Relaxed structures: P42/mnm ZnF2(100) on Fm-3m CaTe(100)

4 cells of ZnF2(100) on 3 of CaTe(100), with [001] along [001]; the film is strained by +1.8% and +1.5% in the plane and −2.6% along its normal. The learned potential PET-MAD placed the film on the substrate, for up to three pairs of terminations. DFT then relaxed up to 6 Å on each side of the interface, with the rest of the substrate held and the rest of the film rigid, and the same atoms of each slab alone.

The interface (18 Ca, 64 F, 18 Te and 32 Zn atoms), relaxed in r2SCAN+rVV10:
132
Lattice="4.497 4.497 0 -8.994 4.497 0 0 0 50.4" pbc="T T F"
Te -8.991 4.496 7.21
Te -4.494 4.496 7.21
Te 0.003 4.496 7.21
Ca -2.244 2.248 7.375
Ca -6.741 6.745 7.375
Ca -2.244 6.745 7.375
Ca -8.987 4.5 10.415
Ca -4.49 4.5 10.415
Ca 0.007 4.5 10.415
Te -2.246 2.25 10.467
Te -6.743 6.747 10.467
Te -2.246 6.747 10.467
Te 0 0 13.621
Ca -2.248 2.249 13.621
Ca 2.248 2.249 13.621
Te -4.497 4.497 13.621
Te 0 4.497 13.621
Ca -2.248 6.746 13.621
Ca 0 0 16.8
Te -2.248 2.249 16.8
Te 2.248 2.249 16.8
Ca -4.497 4.497 16.8
Ca 0 4.497 16.8
Te -2.248 6.746 16.8
Ca 2.213 2.302 19.903
Te -0.064 4.58 19.888
Te -0.022 0.046 20.041
Ca -2.279 2.3 20.023
Te -4.566 4.513 20.026
Ca -2.343 6.784 19.985
Ca -0.077 4.583 22.946
Te 2.254 2.351 22.953
Te -2.376 2.441 23.222
Ca -4.744 4.461 23.268
Ca -0.164 0.291 23.447
Te -2.474 6.635 23.742
F 0.261 4.589 25.076
F 0.427 1.57 25.321
F -4.687 3.676 25.334
F 3.247 4.242 25.353
Zn 1.643 3.121 25.492
Zn -0.961 6.077 25.912
Zn -3.04 3.521 26.27
Zn -8.718 4.605 26.674
F -1.406 4.162 26.971
F 0.83 6.306 26.997
F -6.921 5.105 27.084
F -4.612 7.312 27.121
F 1.334 3.54 27.434
F -1.847 6.865 27.511
F -0.92 1.345 27.631
F -4.027 4.579 27.688
Zn -5.896 4.194 28.439
Zn -0.39 3.104 28.459
Zn 1.829 5.297 28.453
Zn -3.667 6.405 28.508
F -2.184 2.634 29.334
F 0.106 4.83 29.365
F -3.232 8.231 29.377
F -5.458 5.933 29.453
F 0.668 2.048 29.816
F -4.935 3.133 29.84
F 2.915 4.281 29.805
F -2.654 5.408 29.868
Zn 0.211 0.259 30.745
Zn 2.459 2.508 30.745
Zn -3.162 3.632 30.745
Zn -0.913 5.88 30.745
F -3.649 1.874 31.676
F -1.4 4.123 31.676
F -7.022 5.247 31.676
F -4.773 7.495 31.676
F -0.84 1.312 32.095
F 1.409 3.56 32.095
F -4.213 4.685 32.095
F -1.964 6.933 32.095
Zn -0.354 3.07 33.026
Zn -5.975 4.194 33.026
Zn 1.895 5.318 33.026
Zn -3.726 6.443 33.026
F -2.112 2.577 33.959
F 0.136 4.825 33.959
F -5.485 5.95 33.959
F -3.237 8.198 33.959
F 0.699 2.016 34.374
F -4.923 3.14 34.374
F 2.947 4.265 34.374
F -2.674 5.389 34.374
Zn 0.211 0.259 35.307
Zn 2.459 2.508 35.307
Zn -3.162 3.632 35.307
Zn -0.913 5.88 35.307
F -3.649 1.874 36.238
F -1.4 4.123 36.238
F -7.022 5.247 36.238
F -4.773 7.495 36.238
F -0.84 1.312 36.658
F 1.409 3.56 36.658
F -4.213 4.685 36.658
F -1.964 6.933 36.658
Zn -0.354 3.07 37.589
Zn -5.975 4.194 37.589
Zn 1.895 5.318 37.589
Zn -3.726 6.443 37.589
F -2.117 2.586 38.513
F 0.132 4.835 38.513
F -5.489 5.959 38.513
F -3.241 8.207 38.513
F 0.694 2.029 38.947
F -4.927 3.153 38.947
F 2.942 4.277 38.947
F -2.679 5.401 38.947
Zn 0.214 0.26 39.873
Zn 2.462 2.508 39.873
Zn -3.159 3.632 39.873
Zn -0.91 5.881 39.873
F -3.623 1.847 40.785
F -1.374 4.096 40.785
F -6.996 5.22 40.785
F -4.747 7.469 40.785
F -0.77 1.242 41.294
F 1.479 3.491 41.294
F -4.142 4.615 41.294
F -1.894 6.864 41.294
Zn -0.384 3.105 42.201
Zn -6.005 4.229 42.201
Zn 1.864 5.353 42.201
Zn -3.757 6.477 42.201
F -1.888 2.359 43.177
F 0.36 4.608 43.177
F -5.261 5.732 43.177
F -3.013 7.98 43.177

The strained slab of P42/mnm ZnF2(100) alone (64 F and 32 Zn atoms), relaxed in r2SCAN+rVV10:
96
Lattice="4.497 4.497 0 -8.994 4.497 0 0 0 32" pbc="T T F"
F 0.821 1.89 7.005
F -4.801 3.018 7.006
F 3.069 4.139 7.005
F -2.551 5.265 7.005
Zn 0.071 0.39 7.981
Zn 2.32 2.639 7.981
Zn -3.3 3.765 7.981
Zn -1.052 6.013 7.98
F -3.674 1.883 8.869
F -1.425 4.132 8.868
F -7.045 5.256 8.869
F -4.797 7.505 8.869
F -0.915 1.373 9.393
F 1.334 3.622 9.393
F -4.288 4.746 9.393
F -2.039 6.996 9.393
Zn -0.455 3.162 10.301
Zn -6.076 4.286 10.301
Zn 1.794 5.41 10.301
Zn -3.827 6.534 10.301
F -2.226 2.683 11.219
F 0.023 4.933 11.219
F -5.599 6.057 11.218
F -3.35 8.305 11.219
F 0.587 2.117 11.655
F -5.034 3.241 11.654
F 2.835 4.366 11.655
F -2.786 5.49 11.655
Zn 0.104 0.351 12.578
Zn 2.353 2.599 12.578
Zn -3.268 3.724 12.578
Zn -1.02 5.972 12.578
F -3.755 1.966 13.509
F -1.507 4.214 13.509
F -7.128 5.339 13.509
F -4.88 7.587 13.509
F -0.946 1.404 13.928
F 1.302 3.652 13.928
F -4.319 4.776 13.928
F -2.07 7.025 13.928
Zn -0.46 3.162 14.859
Zn -6.081 4.286 14.859
Zn 1.789 5.41 14.859
Zn -3.833 6.534 14.859
F -2.219 2.669 15.793
F 0.03 4.917 15.793
F -5.592 6.041 15.793
F -3.343 8.29 15.793
F 0.592 2.108 16.207
F -5.029 3.232 16.207
F 2.841 4.356 16.207
F -2.781 5.481 16.207
Zn 0.104 0.351 17.14
Zn 2.353 2.599 17.14
Zn -3.268 3.724 17.14
Zn -1.02 5.972 17.14
F -3.755 1.966 18.071
F -1.507 4.214 18.071
F -7.128 5.339 18.071
F -4.88 7.587 18.071
F -0.946 1.404 18.491
F 1.302 3.652 18.491
F -4.319 4.776 18.491
F -2.07 7.025 18.491
Zn -0.46 3.162 19.422
Zn -6.081 4.286 19.422
Zn 1.789 5.41 19.422
Zn -3.833 6.534 19.422
F -2.223 2.678 20.346
F 0.026 4.926 20.346
F -5.596 6.051 20.346
F -3.347 8.299 20.346
F 0.588 2.12 20.78
F -5.034 3.245 20.78
F 2.836 4.369 20.78
F -2.785 5.493 20.78
Zn 0.108 0.352 21.706
Zn 2.356 2.6 21.706
Zn -3.265 3.724 21.706
Zn -1.017 5.973 21.706
F -3.729 1.939 22.618
F -1.481 4.188 22.618
F -7.102 5.312 22.618
F -4.854 7.56 22.618
F -0.876 1.334 23.127
F 1.372 3.583 23.127
F -4.249 4.707 23.127
F -2 6.955 23.127
Zn -0.49 3.196 24.034
Zn -6.112 4.321 24.034
Zn 1.758 5.445 24.034
Zn -3.863 6.569 24.034
F -1.995 2.451 25.01
F 0.254 4.7 25.01
F -5.367 5.824 25.01
F -3.119 8.072 25.01
